Relaxed structures: P63/mmc TaS2(0001) on Pm-3m ZrRu(110)

10 cells of TaS2(0001) on 6 of ZrRu(110), with [1-100] along [1-11]; the film is strained by −2.0% and −4.0% in the plane and +2.4% along its normal. The learned potential PET-MAD placed the film on the substrate, for up to three pairs of terminations. DFT then relaxed up to 6 Å on each side of the interface, with the rest of the substrate held and the rest of the film rigid, and the same atoms of each slab alone.

The interface (30 Ru, 40 S, 20 Ta and 30 Zr atoms), relaxed in r2SCAN+rVV10:
120
Lattice="3.2541 4.602 0 -13.0164 9.204 0 0 0 34.56" pbc="T T F"
Zr -6.502 4.602 6.885
Zr -3.248 4.602 6.885
Zr 0.007 4.602 6.885
Zr -13.01 9.204 6.885
Zr -9.756 9.204 6.885
Zr -6.502 9.204 6.885
Ru -1.62 2.298 7.133
Ru -8.128 6.9 7.133
Ru -4.874 6.9 7.133
Ru -1.62 6.9 7.133
Ru -11.382 11.502 7.133
Ru -8.128 11.502 7.133
Zr -3.248 2.301 9.201
Zr 0.006 2.301 9.201
Ru -4.882 4.6 9.22
Ru -1.628 4.6 9.22
Ru 1.627 4.6 9.22
Zr -9.757 6.904 9.201
Zr -6.502 6.904 9.201
Zr -3.248 6.904 9.201
Ru -11.39 9.202 9.22
Ru -8.136 9.202 9.22
Ru -4.882 9.202 9.22
Zr -9.757 11.505 9.201
Zr 0 0 11.54
Ru -1.627 2.301 11.54
Ru 1.627 2.301 11.54
Zr -6.508 4.602 11.54
Zr -3.254 4.602 11.54
Zr 0 4.602 11.54
Ru -8.135 6.903 11.54
Ru -4.881 6.903 11.54
Ru -1.627 6.903 11.54
Zr -9.762 9.204 11.54
Zr -6.508 9.204 11.54
Ru -8.135 11.505 11.54
Zr 0.014 2.352 13.829
Ru -4.891 4.585 13.85
Ru -1.618 4.612 13.821
Ru 1.653 4.628 13.84
Zr -0.002 6.88 13.846
Ru -11.377 9.206 13.798
Ru -8.148 9.188 13.818
Zr -9.768 11.513 13.795
Zr -6.491 11.482 13.821
Zr -6.516 6.863 13.872
Zr -3.257 6.917 13.862
Ru -4.896 9.175 13.868
Ru -8.164 11.499 15.911
Ru -11.29 11.558 15.939
Ru -1.498 2.37 15.959
Ru -8.198 6.845 16.008
Ru -5.037 6.855 16.03
Ru -1.496 6.904 15.995
Zr -3.24 4.619 16.119
Zr 0.052 0.109 16.152
Zr -9.81 9.151 16.18
Zr -6.61 9.194 16.217
Zr 0.094 4.599 16.369
Zr -3.303 9.09 16.366
S -11.186 10.246 18.103
S -8.347 8.291 18.152
S -8.164 11.57 18.22
S -0.873 2.795 18.282
S 2.088 4.168 18.268
S -0.507 6.156 18.397
S -5.729 6.519 18.422
S -5.354 9.754 18.353
S -3.331 4.7 18.639
S -2.922 7.912 18.631
Ta 0.053 1.103 19.843
Ta -10.301 8.53 19.755
Ta -7.341 9.906 19.834
Ta -10.024 11.7 19.824
Ta 0.313 4.324 19.904
Ta -7.67 6.728 19.98
Ta -2.545 2.943 20.084
Ta -4.796 8.087 20.135
Ta -5.147 4.847 20.217
Ta -2.199 6.18 20.197
S 2.251 4.156 21.423
S -8.515 8.454 21.424
S -11.08 10.167 21.381
S -8.146 11.628 21.364
S -0.617 2.74 21.519
S -0.291 5.954 21.638
S -5.602 9.866 21.55
S -3.261 4.618 21.737
S -5.935 6.599 21.679
S -2.977 7.901 21.754
S -1.748 1.324 24.54
S 1.181 2.704 24.54
S -4.351 3.165 24.54
S -1.422 4.545 24.54
S -6.954 5.005 24.54
S -4.026 6.386 24.54
S -9.558 6.846 24.54
S -6.629 8.227 24.54
S -12.161 8.687 24.54
S -9.232 10.068 24.54
Ta 0.099 1.175 26.119
Ta -2.504 3.016 26.119
Ta 0.424 4.397 26.119
Ta -5.107 4.857 26.119
Ta -2.179 6.238 26.119
Ta -7.711 6.698 26.119
Ta -4.782 8.078 26.119
Ta -10.314 8.539 26.119
Ta -7.385 9.919 26.119
Ta -9.989 11.76 26.119
S -1.749 1.324 27.711
S 1.18 2.705 27.711
S -4.352 3.165 27.711
S -1.423 4.546 27.711
S -6.955 5.006 27.711
S -4.027 6.387 27.711
S -9.559 6.847 27.711
S -6.63 8.227 27.711
S -12.162 8.688 27.711
S -9.233 10.068 27.711

The strained slab of P63/mmc TaS2(0001) alone (40 S and 20 Ta atoms), relaxed in r2SCAN+rVV10:
60
Lattice="3.2541 4.602 0 -13.0164 9.204 0 0 0 22.4" pbc="T T F"
S -0.646 2.824 6.546
S 2.283 4.205 6.546
S -3.249 4.666 6.546
S -0.32 6.046 6.546
S -5.852 6.506 6.547
S -2.924 7.887 6.547
S -8.455 8.347 6.546
S -5.527 9.727 6.547
S -11.059 10.188 6.546
S -8.13 11.568 6.546
Ta 0.111 1.132 8.133
Ta -2.493 2.974 8.133
Ta 0.436 4.354 8.133
Ta -5.096 4.814 8.134
Ta -2.167 6.195 8.133
Ta -7.699 6.655 8.134
Ta -4.77 8.036 8.134
Ta -10.303 8.496 8.133
Ta -7.374 9.876 8.133
Ta -9.976 11.717 8.133
S -0.645 2.825 9.712
S 2.283 4.205 9.712
S -3.248 4.665 9.713
S -0.32 6.046 9.713
S -5.852 6.506 9.714
S -2.923 7.887 9.713
S -8.456 8.347 9.713
S -5.527 9.728 9.713
S -11.059 10.188 9.712
S -8.13 11.569 9.713
S -1.726 1.306 12.694
S 1.203 2.686 12.694
S -4.329 3.147 12.694
S -1.4 4.527 12.694
S -6.932 4.987 12.694
S -4.004 6.368 12.694
S -9.535 6.828 12.694
S -6.607 8.209 12.694
S -12.139 8.669 12.694
S -9.21 10.05 12.694
Ta 0.121 1.157 14.274
Ta -2.482 2.998 14.274
Ta 0.447 4.379 14.274
Ta -5.085 4.839 14.274
Ta -2.157 6.219 14.274
Ta -7.689 6.68 14.274
Ta -4.76 8.06 14.274
Ta -10.292 8.52 14.274
Ta -7.363 9.901 14.274
Ta -9.967 11.742 14.274
S -1.727 1.306 15.866
S 1.202 2.687 15.866
S -4.33 3.147 15.866
S -1.401 4.528 15.866
S -6.933 4.988 15.866
S -4.005 6.368 15.866
S -9.537 6.829 15.866
S -6.608 8.209 15.866
S -12.14 8.669 15.866
S -9.211 10.05 15.866
